Relaxed structures from a DFT study of interstitial O near the interface of amorphous HfO2 on amorphous In3GaZn2O8

They can include metastable forms and reference structures, such as a clean host or a free molecule. Learned potentials proposed many of the starting structures, and made any amorphous part.

A periodic cell (Ga20Hf80In60O321Zn40), relaxed in HSE06:
521
Lattice="11 11 0 -11 11 0 0 0 26.6804" pbc="T T T"
In 1.733 9.249 0.276
O 4.371 16.777 0.308
In 1.739 20.237 0.265
O 4.372 5.795 0.357
O -5.955 11.033 0.535
O 5.072 11.048 0.549
O -7.493 8.288 0.707
O 3.498 8.297 0.727
Ga 0.845 4.085 0.756
Ga 0.834 15.081 0.753
O -0.472 5.407 0.945
In -1.348 12.824 0.95
O -0.487 16.397 0.924
In -1.348 1.842 0.955
O 0.426 7.796 1.137
Zn -5.933 12.879 1.122
Zn 5.088 12.911 1.124
O 0.438 18.775 1.111
O -3.953 5.32 1.417
Zn -4.084 7.413 1.403
Zn 6.924 7.399 1.437
O -3.571 9.677 1.449
O -3.942 16.316 1.434
O 7.443 9.697 1.481
O -2.131 7.368 1.562
O -2.123 18.373 1.578
In -1.386 9.408 1.792
In -1.379 20.416 1.798
O 0.614 2.594 1.913
O 0.705 10.228 1.9
In -9.092 11.942 1.921
In 1.914 11.952 1.933
O 0.61 13.595 1.913
O 0.705 21.21 1.894
O 1.955 5.074 1.972
In -6.143 9.528 1.963
In 4.867 9.533 1.97
O 1.957 16.072 1.956
In 3.668 6.54 2.127
In 3.676 17.532 2.084
Zn -3.783 11.413 2.296
Zn 7.229 11.43 2.326
In -2.095 5.285 2.355
Ga 0.74 6.462 2.415
O -7.438 13.153 2.444
O 3.572 13.162 2.441
Zn -5.063 15.136 2.413
In -2.085 16.277 2.365
Ga 0.751 17.463 2.406
O -1.766 11.418 2.478
O 9.25 11.431 2.488
O -4.54 13.289 2.509
O 6.464 13.305 2.521
Zn 5.966 15.155 2.456
O -5.607 7.634 2.742
O -1.814 3.225 2.772
O 5.393 7.639 2.767
O -1.815 14.214 2.778
O -7.888 10.411 2.922
O 3.117 10.415 2.924
Zn 3.033 3.825 3.274
O 2.122 7.369 3.279
Zn 3.033 14.833 3.267
O 2.139 18.369 3.258
O 4.62 5.04 3.442
O 4.614 16.052 3.435
O -5.233 10.712 3.551
O 5.768 10.721 3.56
O -0.508 5.993 3.669
In 1.523 9.264 3.691
O -0.491 16.989 3.662
In 1.528 20.254 3.693
O -0.753 9.111 3.883
Zn -6.799 11.844 3.856
Zn 4.203 11.852 3.858
O -0.744 20.109 3.888
In 0.009 3.351 4.006
Zn -3.231 13.449 3.97
Zn 7.788 13.457 3.981
In 0.009 14.35 4.009
O -3.114 5.632 4.236
O 0.654 1.286 4.319
O 0.654 12.283 4.316
O -3.091 16.64 4.251
In -1.071 11.126 4.524
In 9.934 11.125 4.531
In -5.246 6.591 4.658
In 5.766 6.584 4.667
In -1.779 7.401 4.669
O 1.853 15.003 4.749
In -1.77 18.399 4.671
O 1.851 4 4.755
O -3.737 8.107 4.866
O 7.271 8.106 4.872
O -3.004 11.684 4.942
O 8 11.686 4.944
In -4.384 9.944 5.326
In 6.616 9.941 5.329
O -7.545 12.311 5.515
O 3.45 12.312 5.516
O -1.209 3.674 5.634
O -1.196 14.678 5.644
O 3.819 6.907 5.671
O -9.173 9.295 5.743
O 1.825 9.305 5.741
O -3.935 14.102 5.683
O 7.056 14.102 5.686
O 3.817 17.909 5.675
Ga -2.92 4.662 5.851
Ga -2.907 15.658 5.858
In 2.592 5.263 6.222
In 2.591 16.263 6.221
O -4.693 5.523 6.347
O -6.277 9.706 6.325
O 4.72 9.706 6.323
In -9.486 12.104 6.261
In 1.509 12.096 6.263
O -4.684 16.518 6.353
Ga -7.668 8.468 6.516
Ga 3.329 8.468 6.509
O -0.375 11.015 6.531
O 10.633 11.011 6.534
O -1.122 7.914 6.552
O -1.112 18.907 6.556
Ga -6.757 11.401 6.923
Ga 4.239 11.399 6.922
In -3.39 12.428 6.95
Zn -5.497 14.597 6.873
Zn 5.497 14.597 6.876
Zn 0.296 9.156 6.976
In 7.604 12.427 6.952
Zn 0.302 20.154 6.981
O -3.579 10.364 7.205
O 7.42 10.363 7.207
O -2.196 5.299 7.449
O -5.447 12.572 7.4
O 5.548 12.572 7.401
O 3.829 4.261 7.49
O 1.005 5.494 7.479
O 3.824 15.262 7.494
O -2.193 16.294 7.462
O 1.008 16.496 7.484
In -0.441 3.955 7.661
In -0.434 14.955 7.67
O 0.832 2.233 7.918
Ga -1.872 7.031 7.937
O -8.282 11.27 7.916
O 2.717 11.268 7.919
O 0.834 13.229 7.923
Ga -1.864 18.028 7.944
O -1.937 2.297 8.066
O -1.936 13.3 8.07
Zn -4.66 6.051 8.168
O 2.793 8.098 8.236
Zn -4.645 17.046 8.175
O 2.798 19.099 8.245
In -0.719 11.563 8.57
In 10.282 11.562 8.568
O -3.483 7.546 8.734
O 7.526 7.544 8.738
O -4.675 15.074 8.809
O 6.319 15.079 8.807
O 0.456 9.752 8.862
O 0.46 20.749 8.868
Zn 1.457 6.705 8.971
Zn 1.458 17.705 8.977
In 7.017 9.648 9.088
In -3.982 9.652 9.087
O -0.61 7.005 9.283
O -0.604 18.005 9.293
Zn -5.584 12.319 9.417
Zn 5.41 12.315 9.418
Zn -8.887 12.917 9.359
Zn 2.116 12.91 9.363
In 4.295 4.453 9.538
In -8.402 9.77 9.529
In 2.594 9.764 9.528
In 4.289 15.453 9.543
O -5.988 10.384 9.571
O 5.01 10.382 9.572
In -2.996 3.346 9.743
O -1.983 10.03 9.734
O 9.019 10.028 9.734
O -3.718 12.247 9.732
O 7.277 12.247 9.727
In -2.991 14.346 9.75
O -0.988 4.219 9.783
O -5.754 6.412 9.825
O 5.256 6.407 9.831
O -0.978 15.219 9.793
O -7.029 13.444 9.884
O 3.969 13.443 9.891
O 2.646 5.638 10.235
O 2.64 16.633 10.247
Ga -0.521 8.784 10.25
Ga -0.518 19.786 10.258
O -0.595 1.183 10.518
O -0.595 12.183 10.521
O 1.308 8.02 10.697
O -8.7 11.43 10.742
O 2.299 11.426 10.745
O 1.315 19.018 10.711
Ga -1.229 5.886 10.765
Ga -1.219 16.887 10.777
In -4.021 7.041 10.982
In 6.985 7.039 10.991
In 3.757 7.159 11.134
In 3.746 18.166 11.127
O 1.627 2.943 11.168
O -3.019 5.252 11.16
O -4.361 9.063 11.165
O 6.635 9.059 11.161
O 1.629 13.941 11.189
O -3.009 16.253 11.164
O -1.863 7.643 11.315
In -2.494 11.567 11.257
In 8.505 11.569 11.252
O -1.859 18.644 11.325
O -7.435 9.134 11.525
O 3.561 9.127 11.519
Ga -5.848 10.119 11.536
Ga 5.148 10.111 11.535
In -0.409 3.012 11.58
In -0.408 14.011 11.586
O -2.504 2.692 11.763
Zn -10.263 11.366 11.841
Zn 0.736 11.363 11.844
O -2.501 13.693 11.771
In -7.454 12.904 11.918
In 3.54 12.899 11.927
O 4.029 4.051 12.104
In 2.014 4.76 12.087
O -0.148 5.215 12.147
O -0.227 9.668 12.07
O 4.023 15.048 12.112
In 2.013 15.761 12.106
O -0.226 20.67 12.075
O -5.588 11.875 12.22
O 5.403 11.865 12.227
O -0.142 16.217 12.165
O -5.621 6.736 12.539
O 5.388 6.74 12.55
In 1.292 8.301 12.765
In 1.289 19.306 12.781
Zn -2.99 4.19 12.897
Zn -2.97 15.199 12.905
O -2.937 10.702 13.049
O 8.044 10.694 13.033
O 2.575 6.569 13.141
In -1.902 8.777 13.074
In -1.91 19.784 13.077
O -0.198 1.494 13.152
O -0.194 12.49 13.159
O 2.569 17.577 13.164
Ga 4.952 5.085 13.269
Ga 4.95 16.085 13.27
O -8.396 11.999 13.558
O 2.602 11.995 13.572
O 5.184 9.841 13.678
O -5.808 9.854 13.661
O -0.326 7.466 13.84
O -4.621 15.1 13.803
O 6.362 15.08 13.806
O 1.198 3.897 13.911
O 1.208 14.91 13.95
O -0.331 18.478 13.855
Zn -5.15 8.044 13.967
Zn 5.838 8.031 14.004
O -3.293 7.734 14.095
O 7.704 7.747 14.113
Hf -4.656 11.415 14.216
Hf 6.335 11.404 14.21
Hf -0.062 5.546 14.335
Zn -7.641 10.36 14.324
Zn 3.348 10.355 14.344
O -1.83 4.562 14.403
O -1.813 15.576 14.416
Hf -0.046 16.566 14.364
O 2.219 8.761 14.601
O 2.215 19.768 14.629
Hf 1.171 2.013 14.677
Zn -1.238 11.706 14.697
Zn 9.762 11.73 14.695
Hf 1.164 13.01 14.686
O 4.303 5.302 15.003
O 4.292 16.295 15.004
O -5.794 12.94 15.092
O 5.188 12.918 15.107
Hf 3.08 6.989 15.319
Hf 3.105 17.997 15.327
O -10.534 10.946 15.387
O 0.462 10.929 15.403
O -2.945 11.437 15.426
O 8.048 11.466 15.394
Zn -2.737 6.731 15.581
Zn -2.715 17.736 15.584
O -0.57 2.441 15.667
O -6.137 7.977 15.655
O 4.847 7.969 15.699
O -0.578 13.424 15.668
O 1.455 5.849 15.768
Hf -5.189 14.916 15.776
Hf 5.788 14.895 15.774
O 1.47 16.898 15.807
O -1.021 5.95 16.22
O -5.186 10.767 16.163
O 5.837 10.758 16.19
O -8.551 13.388 16.215
O 2.447 13.357 16.228
O -1.004 16.955 16.243
O -7.908 10.728 16.278
O 3.095 10.688 16.314
Hf -1.764 3.864 16.433
O -4.08 5.455 16.374
O -3.527 13.818 16.4
O 7.455 13.82 16.4
Hf -1.748 14.862 16.437
O -4.052 16.463 16.391
Hf -9.647 9.747 16.681
Hf 1.325 9.715 16.707
Hf -6.684 12.23 16.829
Hf 4.309 12.197 16.845
O -3.385 7.971 17.06
O 7.623 7.959 17.074
O 2.333 7.801 17.159
Hf 5.788 8.937 17.206
Hf -5.242 8.951 17.188
O 2.436 18.834 17.229
Hf -3.23 11.937 17.336
Hf 7.771 11.936 17.319
O -6.357 14.41 17.335
O -0.28 8.293 17.402
O 4.611 14.405 17.351
O -0.228 19.3 17.389
O 0.12 4.14 17.595
Hf 0.607 6.426 17.578
O 0.151 15.131 17.585
Hf 0.64 17.428 17.628
O 9.457 10.711 17.676
O -1.545 10.689 17.763
Hf 2.006 3.341 17.892
Hf 2.04 14.34 17.895
O -1.768 2.11 18.243
O -2.376 4.68 18.211
O -1.749 13.126 18.231
O -2.348 15.687 18.215
Hf -3.974 6.008 18.346
O -5.083 12.286 18.304
O 5.923 12.279 18.322
O -5.728 7.392 18.409
Hf -2.066 8.796 18.386
Hf -3.905 17.031 18.355
Hf -1.968 19.832 18.356
O 5.321 7.4 18.461
O -6.55 9.903 18.515
O -3.85 10.045 18.502
O 7.212 10.049 18.531
O -9.735 10.695 18.474
O 1.254 10.675 18.495
O 4.498 9.899 18.576
O 2.189 5.199 18.693
O -7.656 12.915 18.67
O 3.341 12.878 18.683
O 2.184 16.206 18.704
O 0.885 2.162 19.112
O 0.892 13.176 19.118
Hf -0.529 0.605 19.228
Hf -0.52 11.664 19.214
O -5.006 15.805 19.315
Hf -0.95 3.724 19.432
Hf -7.379 8.164 19.415
Hf -5.768 14.005 19.437
Hf -0.926 14.737 19.435
O 5.951 15.8 19.35
O -0.26 5.958 19.5
O -2.747 7.158 19.481
Hf 5.214 13.99 19.453
O -0.298 16.899 19.509
O -2.645 18.208 19.504
Hf 3.761 8.167 19.563
O 1.523 18.753 19.766
O 1.681 7.777 19.891
Hf -5.145 10.711 20.038
Hf 5.92 10.748 20.037
O -0.99 20.515 20.009
O -0.811 8.755 20.14
Hf -8.524 11.712 20.085
Hf 2.484 11.677 20.101
O -1.795 9.805 20.342
O -4.161 13.433 20.468
O 6.828 13.448 20.494
Hf 1.597 5.789 20.633
Hf 1.548 16.806 20.639
O -1.18 2 20.702
O -2.253 4.585 20.735
O 3.736 6.498 20.689
O -6.51 12.056 20.71
O 4.517 12.065 20.729
O -1.169 12.994 20.705
O -2.275 15.535 20.735
O 3.637 17.558 20.657
O -8.296 9.761 20.757
O -5.966 9.014 20.876
O 2.809 9.795 20.893
O 0.508 4.022 21.013
O 5.138 9.028 20.955
O 0.577 11.12 20.954
O -10.382 11.231 21.002
O 0.503 15.015 21.045
Hf -1.626 6.442 21.108
O -6.646 14.688 21.183
O 4.281 14.695 21.159
Hf -1.685 17.374 21.155
Hf 0.711 20.109 21.197
Hf 0.886 9.054 21.367
O 7.328 10.671 21.401
O -3.905 10.717 21.551
O 2.277 12.893 21.726
O -8.696 12.957 21.721
O 0.126 18.007 21.882
Hf -3.488 3.517 21.957
O 0.217 6.948 21.955
Hf -3.502 14.469 21.961
Hf 0.319 2.193 22.075
O -2.937 7.649 22.059
Hf 0.302 13.172 22.099
O -2.952 18.638 22.102
Hf 4.418 16.511 22.234
Hf 4.447 5.471 22.289
O -4.56 5.227 22.383
O -4.536 16.201 22.408
O 2.32 5.599 22.543
O 2.275 16.657 22.539
Hf -7.094 9.162 22.601
Hf -2.732 9.576 22.568
Hf 4.012 9.171 22.695
Hf 8.238 9.548 22.668
Hf -6.835 13.144 22.664
Hf 4.166 13.172 22.66
O -0.686 9.39 22.826
O 1.975 19.582 22.826
O -0.752 20.42 22.805
O 2.102 8.52 22.934
O -2.071 5.437 23.07
O -6.79 11.052 23.125
O -2.092 16.417 23.085
O 4.267 11.079 23.157
O -4.78 13.356 23.239
O 6.211 13.383 23.238
O -2.069 13.639 23.244
O -2.093 2.665 23.262
O -6.198 7.396 23.264
O 4.908 7.383 23.311
O 4.058 15.068 23.638
O 0.606 0.709 23.718
O 0.61 11.693 23.718
O -6.918 15.022 23.678
O 0.437 3.283 23.816
Hf -3.671 6.621 23.78
Hf 1.39 6.803 23.84
O 0.443 14.272 23.819
Hf -3.715 17.608 23.809
Hf 1.367 17.884 23.826
O -3.613 8.672 24.223
O -2.336 10.935 24.199
O 8.648 10.946 24.242
O 7.327 8.676 24.276
Hf -1.269 15.242 24.544
Hf -1.279 4.255 24.552
Hf -3.431 12.696 24.643
O -7.78 12.824 24.575
O 3.219 12.854 24.568
Hf -0.469 10.246 24.699
Hf 7.558 12.732 24.658
Hf -0.462 21.277 24.695
O -7.233 9.214 24.843
O 3.851 9.238 24.884
O -4.842 11.204 24.944
O -0.037 16.926 24.925
O -5.193 5.838 24.978
O 5.792 5.799 25.026
O -0.005 5.892 24.969
O 2.884 6.293 25.044
O 6.172 11.226 24.957
O 2.831 17.317 25.043
O 0.608 19.527 25.241
Hf 1.181 1.932 25.252
O 0.621 8.5 25.256
Hf -6.855 11.125 25.274
Hf 4.167 11.168 25.299
Hf 1.181 12.914 25.26
O -2.948 14.509 25.449
O -2.955 3.532 25.475
O -2.53 6.25 25.473
O -2.56 17.253 25.491
Hf 3.882 4.351 25.636
Hf -6.479 7.399 25.568
Hf 4.543 7.399 25.627
Hf 3.851 15.342 25.603
Hf -3.668 9.895 26.043
Hf 7.331 9.926 26.088
O -0.128 0.602 26.193
O -0.395 3.152 26.209
O -1.666 9.17 26.22
O -0.12 11.582 26.196
O -0.398 14.134 26.204
O -1.673 20.177 26.228
O 2.183 3.527 26.288
Zn -4.238 4.709 26.294
O 2.169 14.523 26.283
Zn -4.193 15.687 26.312
Hf -0.936 7.123 26.375
O 5.274 14.19 26.391
Hf -0.952 18.126 26.371
O -4.913 8.308 26.507
O -8.607 11.289 26.51
O 2.404 11.305 26.514
O -5.709 14.214 26.458
O 6.095 8.315 26.568
O -3.007 11.964 26.595
O 7.985 11.99 26.619
